Relaxed crystal structures

Ta3V10S24 (Cm), relaxed in r2SCAN:
{"group": "Cm", "cell": {"a": 11.689, "b": 20.193, "c": 5.88, "beta": 90.24}, "sites": [["Ta", "2a", 0, 0, 0], ["Ta", "4b", 0.2214, 0.2559, 0.9956], ["V", "2a", 0.4841, 0, 0.4972], ["V", "2a", 0.4883, 0, 0.9901], ["V", "4b", 0.2315, 0.4239, 0.9846], ["V", "4b", 0.2433, 0.0889, 0.9876], ["V", "4b", 0.4706, 0.1696, 0.9915], ["V", "4b", 0.4768, 0.3259, 0.9968], ["S", "2a", 0.1609, 0, 0.2324], ["S", "2a", 0.3217, 0, 0.7502], ["S", "2a", 0.6508, 0, 0.2436], ["S", "2a", 0.8132, 0, 0.7449], ["S", "4b", 0.0581, 0.251, 0.7429], ["S", "4b", 0.0627, 0.4164, 0.7491], ["S", "4b", 0.0677, 0.0866, 0.7588], ["S", "4b", 0.1433, 0.3373, 0.2308], ["S", "4b", 0.1478, 0.166, 0.2269], ["S", "4b", 0.3128, 0.1671, 0.7447], ["S", "4b", 0.3143, 0.3357, 0.7508], ["S", "4b", 0.3963, 0.2504, 0.2417], ["S", "4b", 0.3969, 0.4156, 0.2233], ["S", "4b", 0.4007, 0.0833, 0.2408]]}

YV7S14 (P-3), relaxed in r2SCAN:
{"group": "P-3", "cell": {"a": 8.915, "c": 6.367}, "sites": [["Y", "1b", 0, 0, 0.5], ["V", "1a", 0, 0, 0], ["V", "6g", 0.3083, 0.8508, -0.0016], ["S", "6g", 0.1955, 0.2443, 0.2083], ["S", "6g", 0.4719, 0.0966, 0.2227], ["S", "2d", "1/3", "2/3", 0.2369]]}

Ta3V10S25 (P-3m1), relaxed in r2SCAN:
{"group": "P-3m1", "cell": {"a": 16.795, "c": 5.944}, "sites": [["V", "1a", 0, 0, 0], ["V", "1b", 0, 0, 0.5], ["V", "6g", 0.189, 0, 0], ["V", "6g", 0.4103, 0, 0], ["V", "6i", 0.4061, 0.5939, -0.0131], ["Ta", "6i", 0.1981, 0.8019, 0.0277], ["S", "6i", 0.0661, 0.9339, 0.2543], ["S", "6i", 0.268, 0.732, 0.2319], ["S", "6i", 0.4666, 0.5334, 0.2495], ["S", "6i", 0.8683, 0.1317, 0.2359], ["S", "2d", "1/3", "2/3", 0.7955], ["S", "12j", 0.0603, 0.3298, 0.234], ["S", "12j", 0.4665, 0.1321, 0.2394]]}

Nb3V8S21 (P-3), relaxed in r2SCAN:
{"group": "P-3", "cell": {"a": 15.423, "c": 5.933}, "sites": [["V", "1a", 0, 0, 0], ["V", "1b", 0, 0, 0.5], ["V", "2d", "1/3", "2/3", 0.007], ["V", "6g", 0.1844, 0.9553, -0.0027], ["V", "6g", 0.3931, 0.9098, -0.0014], ["Nb", "6g", 0.4248, 0.1516, 0.9797], ["S", "6g", 0.094, 0.1418, 0.2519], ["S", "6g", 0.1332, 0.377, 0.2451], ["S", "6g", 0.1909, 0.6179, 0.2456], ["S", "6g", 0.2815, 0.0953, 0.2382], ["S", "6g", 0.3349, 0.3302, 0.2282], ["S", "6g", 0.4762, 0.0462, 0.2423], ["S", "6g", 0.5259, 0.2893, 0.2342]]}

Ta5V16S40 (Pm), relaxed in r2SCAN:
{"group": "Pm", "cell": {"a": 11.669, "b": 16.776, "c": 5.928, "beta": 89.85}, "sites": [["V", "1a", 0, 0, 0], ["V", "1a", -0.0039, 0, 0.5087], ["V", "2c", -0.0048, 0.1934, 0.0034], ["V", "2c", 0.0081, 0.409, 0.0114], ["V", "2c", 0.2432, 0.0931, 0.0056], ["V", "2c", 0.7605, 0.1047, 0.008], ["V", "1b", 0.2326, 0.5, 0.0087], ["V", "1b", 0.7321, 0.5, 1.0059], ["V", "2c", 0.5033, 0.2105, 0.0032], ["V", "2c", 0.5058, 0.4042, 0.0022], ["Ta", "2c", 0.2508, 0.2929, 0.9832], ["Ta", "2c", 0.7598, 0.3024, 0.0086], ["Ta", "1a", 0.5129, 0, 0.0095], ["S", "1a", 0.1644, 0, 0.2601], ["S", "2c", 0.1641, 0.1972, 0.2389], ["S", "2c", 0.1621, 0.4012, 0.2484], ["S", "2c", 0.4141, 0.1028, 0.2276], ["S", "2c", 0.4152, 0.3024, 0.2433], ["S", "1b", 0.4094, 0.5, 0.2259], ["S", "1a", 0.6753, 0, 0.2443], ["S", "2c", 0.6638, 0.2005, 0.2401], ["S", "2c", 0.6617, 0.4023, 0.2504], ["S", "2c", 0.9158, 0.1006, 0.2577], ["S", "2c", 0.9213, 0.3015, 0.2447], ["S", "1b", 0.9112, 0.5, 0.234], ["S", "1a", 0.8334, 0, 0.7646], ["S", "2c", 0.8354, 0.1993, 0.7591], ["S", "2c", 0.8329, 0.4038, 0.7684], ["S", "2c", 0.5877, 0.1041, 0.7713], ["S", "2c", 0.5813, 0.3019, 0.7611], ["S", "1b", 0.5816, 0.5, 0.753], ["S", "1a", 0.3293, 0, 0.7659], ["S", "2c", 0.3348, 0.1958, 0.7582], ["S", "2c", 0.3314, 0.4039, 0.7749], ["S", "2c", 0.0817, 0.0987, 0.7543], ["S", "2c", 0.0757, 0.3018, 0.7728], ["S", "1b", 0.0809, 0.5, 0.753]]}

Ta5V16S40 (P2/m), relaxed in r2SCAN:
{"group": "P2/m", "cell": {"a": 11.64, "b": 16.763, "c": 5.933, "beta": 89.9}, "sites": [["V", "1a", 0, 0, 0], ["V", "1c", 0, 0, 0.5], ["V", "2i", 0, 0.1895, 0], ["V", "2i", 0, 0.4082, 0], ["V", "4o", 0.238, 0.0949, 0.0008], ["V", "2n", 0.2354, 0.5, 0.0042], ["V", "2j", 0.5, 0.2093, 0], ["V", "2j", 0.5, 0.4061, 0], ["Ta", "4o", 0.2488, 0.2962, 0.9823], ["Ta", "1d", 0.5, 0, 0], ["S", "2m", 0.1657, 0, 0.254], ["S", "4o", 0.1646, 0.1974, 0.2387], ["S", "4o", 0.164, 0.4014, 0.2389], ["S", "4o", 0.4126, 0.1031, 0.2283], ["S", "4o", 0.4171, 0.3025, 0.2404], ["S", "2n", 0.4133, 0.5, 0.2337], ["S", "2m", 0.6718, 0, 0.2408], ["S", "4o", 0.6654, 0.1967, 0.2418], ["S", "4o", 0.6665, 0.4034, 0.2364], ["S", "4o", 0.9171, 0.0994, 0.2543], ["S", "4o", 0.9237, 0.2995, 0.232], ["S", "2n", 0.9172, 0.5, 0.2497]]}

Ta3V14S32 (P3m1), relaxed in r2SCAN:
{"group": "P3m1", "cell": {"a": 13.393, "c": 5.874}, "sites": [["Ta", "3d", 0.4995, 0.5005, 0], ["V", "1a", 0, 0, 0.0156], ["V", "1a", 0, 0, 0.5288], ["V", "3d", 0.2431, 0.7569, 0.0223], ["V", "3d", 0.7428, 0.2572, 0.0241], ["V", "6e", 0.0132, 0.2564, 0.0238], ["S", "1b", "1/3", "2/3", 0.2262], ["S", "1c", "2/3", "1/3", 0.764], ["S", "3d", 0.0837, 0.9163, 0.2725], ["S", "3d", 0.1662, 0.8338, 0.766], ["S", "3d", 0.4145, 0.5855, 0.778], ["S", "3d", 0.5841, 0.4159, 0.2671], ["S", "3d", 0.8338, 0.1662, 0.2256], ["S", "3d", 0.9173, 0.0827, 0.7807], ["S", "6e", 0.0845, 0.4161, 0.2663], ["S", "6e", 0.4137, 0.0852, 0.7814]]}
